Relaxed surfaces of La3Li3Bi4 (I-43d)

Miller indices refer to the conventional cell with roughly a = 10.2 Å. A slab's termination, or an adsorbate's site, needn't be the most stable one. Unless it was free, the lattice is the bulk crystal's, which may come from another functional.

A (211) slab (24 Bi, 18 La and 18 Li atoms), relaxed in r2SCAN with the first 20 atoms held:
60
Lattice="8.8868 0 0 0 14.5121 0 0 0 27.2611" pbc="T T F"
Bi 2.521 8.337 12.009
Bi 6.964 13.431 12.009
La 8.146 9.977 12.11
La 3.703 11.791 12.11
La 5.184 1.814 12.633
La 0.741 5.442 12.633
Li 5.184 9.07 12.633
Li 0.741 12.698 12.633
Li 2.222 2.721 13.157
Li 6.665 4.535 13.157
Bi 2.521 0 13.882
Bi 6.964 7.256 13.882
Bi 8.445 2.547 14.104
Bi 4.002 4.709 14.104
Li 0.741 8.163 14.204
Li 5.184 13.605 14.204
Bi 1.324 10.884 14.728
Bi 5.768 10.884 14.728
La 3.703 8.163 15.252
La 8.146 13.605 15.252
Bi 8.103 1.285 7.656
Bi 3.659 5.971 7.656
Li 5.985 7.523 7.985
Li 1.541 14.245 7.985
La 4.974 2.984 8.301
La 0.53 4.272 8.301
Li 8.045 9.735 8.697
Li 3.602 12.034 8.697
La 2.453 8.847 8.839
La 6.897 12.921 8.839
Bi 4.013 0.064 9.541
Bi 8.456 7.193 9.541
Bi 5.446 9.98 9.62
Bi 1.003 11.788 9.62
Li 6.662 1.059 10.039
Li 2.219 6.197 10.039
Bi 2.768 3.6 10.623
Bi 7.212 3.656 10.623
La 0.733 1.025 11.104
La 5.177 6.231 11.104
Bi 5.542 1.122 15.985
Bi 1.098 6.134 15.985
La 2.509 2.466 16.373
La 6.952 4.79 16.373
Li 8.304 1.94 16.812
Li 3.861 5.316 16.812
La 7.837 9.328 16.817
La 3.394 12.44 16.817
Bi 5.407 7.301 17.974
Bi 0.963 14.467 17.974
Bi 1.961 9.635 18.325
Bi 6.405 12.133 18.325
Li 4.696 9.834 18.924
Li 0.253 11.934 18.924
La 6.42 0.972 18.987
Bi 4.081 3.534 19.037
Bi 8.525 3.722 19.037
La 1.977 6.284 18.987
Li 1.736 2.057 19.717
Li 6.179 5.199 19.717

A (110) slab (32 Bi, 24 La and 24 Li atoms), relaxed in r2SCAN with the first 36 atoms held:
80
Lattice="10.2616 0 0 0 14.5121 0 0 0 30.1521" pbc="T T F"
Bi 1.801 3.628 12.181
Bi 6.932 10.884 12.181
Li 2.565 0.907 12.355
La 5.131 2.721 12.355
Li 7.696 8.163 12.355
La 0 9.977 12.355
Bi 8.461 2.547 13.262
Bi 5.895 6.175 13.262
Bi 3.33 9.803 13.262
Bi 0.764 13.431 13.262
Li 0 4.535 14.169
La 2.565 6.349 14.169
Li 5.131 11.791 14.169
La 7.696 13.605 14.169
Bi 4.366 0 14.343
Bi 9.497 7.256 14.343
La 1.283 1.814 15.076
Li 6.414 1.814 15.076
Li 1.283 9.07 15.076
La 6.414 9.07 15.076
Bi 4.366 3.628 15.809
Bi 9.497 10.884 15.809
La 7.696 4.535 15.983
Li 5.131 6.349 15.983
La 2.565 11.791 15.983
Li 0 13.605 15.983
Bi 8.461 1.081 16.89
Bi 0.764 4.709 16.89
Bi 3.33 8.337 16.89
Bi 5.895 11.965 16.89
La 5.131 0.907 17.797
Li 2.565 2.721 17.797
La 0 8.163 17.797
Li 7.696 9.977 17.797
Bi 1.801 0 17.971
Bi 6.932 7.256 17.971
Li 1.002 1.186 7.668
Li 7.806 5.611 8.017
Bi 9.667 3.433 8.339
La 0.988 9.031 8.259
Li 4.745 13.609 8.307
Bi 4.308 10.627 8.448
Li 7.063 2.435 8.995
La 2.5 4.089 9.092
La 7.454 11.317 9.074
Bi 8.363 8.168 9.449
Bi 0.523 11.889 9.537
Bi 3.052 0.935 9.592
Bi 5.664 4.793 9.59
Bi 6.855 14.393 10.446
La 5.156 8.162 10.514
Li 2.591 10.033 10.573
Bi 1.838 7.195 10.676
La 9.988 1.106 10.773
La 8.991 5.342 11.2
La 3.875 12.738 11.346
Li 8.965 12.72 11.424
Li 3.876 5.488 11.506
Li 9.007 5.396 18.646
Li 3.834 12.676 18.728
La 9.006 12.658 18.806
La 3.86 5.542 18.952
La 4.857 9.778 19.379
Bi 6.969 3.689 19.477
Li 7.722 0.851 19.579
La 0.026 2.722 19.638
Bi 1.724 11.004 19.706
Bi 0.533 6.092 20.562
Bi 8.183 9.949 20.56
Bi 5.654 13.508 20.615
Bi 3.232 2.716 20.703
La 7.631 6.795 21.06
La 2.324 14.079 21.078
Li 1.932 8.449 21.157
Bi 9.439 0.257 21.704
Bi 4.536 7.451 21.814
Li 9.875 11.787 21.845
La 6.118 1.853 21.893
Li 2.675 5.273 22.135
Li 6.133 9.698 22.484

A (211) slab (24 Bi, 18 La and 18 Li atoms), relaxed in r2SCAN with the first 24 atoms held:
60
Lattice="8.8868 0 0 0 14.5121 0 0 0 27.6842" pbc="T T F"
Li 3.703 8.163 11.486
Li 8.146 13.605 11.486
Bi 4.286 10.884 12.009
Bi 8.73 10.884 12.009
La 6.665 8.163 12.533
La 2.222 13.605 12.533
Bi 8.445 1.081 13.48
Bi 4.002 6.175 13.48
La 5.184 2.721 13.58
La 0.741 4.535 13.58
Li 2.222 1.814 14.104
Li 6.665 5.442 14.104
La 2.222 9.07 14.104
La 6.665 12.698 14.104
Li 8.146 9.977 14.628
Li 3.703 11.791 14.628
Bi 4.002 0 15.352
Bi 8.445 7.256 15.352
Bi 5.483 9.803 15.574
Bi 1.04 11.965 15.574
Li 6.665 0.907 15.675
Li 2.222 6.349 15.675
Bi 2.805 3.628 16.199
Bi 7.249 3.628 16.199
Bi 5.69 3.338 7.822
Bi 1.247 3.918 7.822
La 3.162 1.487 8.402
La 7.606 5.769 8.402
Bi 5.425 8.432 9.101
Bi 0.981 13.337 9.101
La 2.14 10.193 9.682
La 6.583 11.575 9.682
Li 8.088 8.843 9.76
Li 3.645 12.925 9.76
La 8.267 1.837 9.886
La 3.823 5.42 9.886
Li 5.258 2.685 10.443
Li 0.814 4.571 10.443
Bi 1.091 7.288 10.902
Bi 5.534 14.48 10.902
Bi 2.536 2.578 11.427
Bi 6.979 4.678 11.427
La 0.859 0.672 16.934
La 5.302 6.584 16.934
La 8.39 9.778 17.707
La 3.946 11.99 17.707
Bi 2.655 8.576 17.812
Bi 7.099 13.192 17.812
La 4.909 2.318 18.234
La 0.466 4.938 18.234
Bi 7.386 7.322 19.56
Bi 2.942 14.446 19.56
Bi 7.923 2.341 19.852
Bi 3.48 4.915 19.852
Li 1.415 7.407 20.146
Li 4.584 7.526 20.064
Li 0.14 14.242 20.064
Li 5.858 14.361 20.146
Li 1.872 2.443 20.46
Li 6.315 4.813 20.46

A (100) slab (16 Bi, 12 La and 12 Li atoms), relaxed in r2SCAN with the first 16 atoms held:
40
Lattice="10.2616 0 0 0 10.2616 0 0 0 25.9016" pbc="T T F"
Bi 8.461 1.801 11.422
Bi 1.801 3.33 11.422
La 1.283 0 12.186
Li 6.414 0 12.186
Li 3.848 5.131 12.186
La 8.979 5.131 12.186
Bi 1.801 6.932 12.951
Bi 8.461 8.461 12.951
Li 0 2.565 13.469
La 5.131 7.696 13.469
Bi 4.366 0.764 13.987
Bi 5.895 4.366 13.987
La 7.696 1.283 14.752
La 2.565 3.848 14.752
Li 7.696 6.414 14.752
Li 2.565 8.979 14.752
Li 4.708 0.102 7.79
Bi 6.743 1.827 7.928
Li 7.115 4.69 8.387
La 9.759 2.485 8.692
Bi 0.642 9.611 8.884
Bi 9.688 5.819 8.964
Li 2.567 1.261 9.519
La 7.61 8.873 9.582
La 2.626 6.87 9.702
Bi 5.794 5.997 10.431
Bi 4.374 9.594 10.454
La 5.333 2.634 10.929
Li 10.209 7.729 10.874
Bi 0.803 0.714 15.639
Bi 9.446 4.359 15.712
La 10.25 7.663 15.666
Li 5.164 2.587 15.867
Bi 3.077 7.014 16.671
Bi 7.078 8.63 16.801
La 5.833 5.5 17.171
La 4.054 10.135 17.162
Li 9.141 0.131 17.671
Li 1.737 4.752 17.834
Bi 4.009 2.99 18.16

A (310) slab (32 Bi, 24 La and 24 Li atoms), relaxed in r2SCAN with the first 32 atoms held:
80
Lattice="10.2616 0 0 -5.1308 16.2251 0 0 0 27.8088" pbc="T T F"
La 1.283 5.679 11.471
Li 6.414 5.679 11.471
Bi 4.366 3.729 11.626
Bi -3.33 11.841 11.626
Bi 0.764 9.08 11.798
La 7.696 2.839 11.876
La 5.131 15.008 11.876
Li 5.131 1.217 12.688
Li 2.565 13.386 12.688
Bi -1.801 15.258 12.765
Li -1.283 10.546 13.093
La 3.848 10.546 13.093
Bi -1.801 5.835 13.421
Li 0 3.651 13.499
Li 2.565 7.707 13.499
La 2.565 2.028 14.31
La 5.131 6.084 14.31
Bi 0.764 12.013 14.388
Bi 9.497 1.139 14.56
Bi 6.932 9.252 14.56
Li -3.848 15.414 14.716
La 1.283 15.414 14.716
Bi 1.801 5.351 14.871
Bi 4.366 13.464 14.871
Bi 5.895 2.59 15.043
La 0 8.518 15.121
La -2.565 12.574 15.121
Li 7.696 6.896 15.933
Li 5.131 10.952 15.933
Bi 3.33 8.768 16.01
La -1.283 4.056 16.338
Li 3.848 4.056 16.338
Li 0.222 11.945 6.936
Bi 5.673 8.892 7.846
Li -0.551 7.164 7.857
Bi 1.933 5.715 7.981
Bi -0.728 14.155 8.065
La -0.38 3.176 8.152
Bi -0.721 9.967 8.343
La -3.468 11.929 8.268
La 2.487 14.906 8.326
Bi 6.86 1.983 8.383
Bi -4.456 15.566 8.518
La 5.19 5.781 8.647
La 2.401 9.029 8.977
Li 2.656 3.607 9.469
Bi 8.397 5.523 9.648
La 4.063 0.68 9.779
Li 8.989 0.828 9.91
Bi 3.347 12.215 10.093
Li 5.126 10.103 10.249
Li -2.574 14.209 10.207
La -2.411 8.524 10.842
La 0.081 12.339 10.797
Bi 0.787 2.26 11.141
Bi 4.413 7.643 11.396
Bi 1.829 15.747 11.434
Li -0.002 13.342 16.633
Bi -1.839 15.539 16.646
Li 7.675 1.125 16.756
La 2.518 11.68 17.394
La -4.969 16.219 17.608
Bi 5.717 5.597 17.663
Bi -0.816 10.88 17.769
Bi 1.952 2.841 17.9
La 2.427 6.362 17.962
La 6.47 9.006 17.962
La 5.066 1.772 18.164
Bi -0.84 6.924 18.236
Bi 1.579 14.933 18.26
Bi 5.676 12.633 18.623
Bi 8.262 2.133 19.233
La -1.536 13.564 19.189
Li 7.674 4.873 19.373
Li 0.627 9.065 19.393
Li 0.071 3.937 19.514
Bi 3.439 8.901 19.905
Li 3.625 14.126 19.893
Li 5.031 6.743 20.216
Li 4.85 10.986 20.656
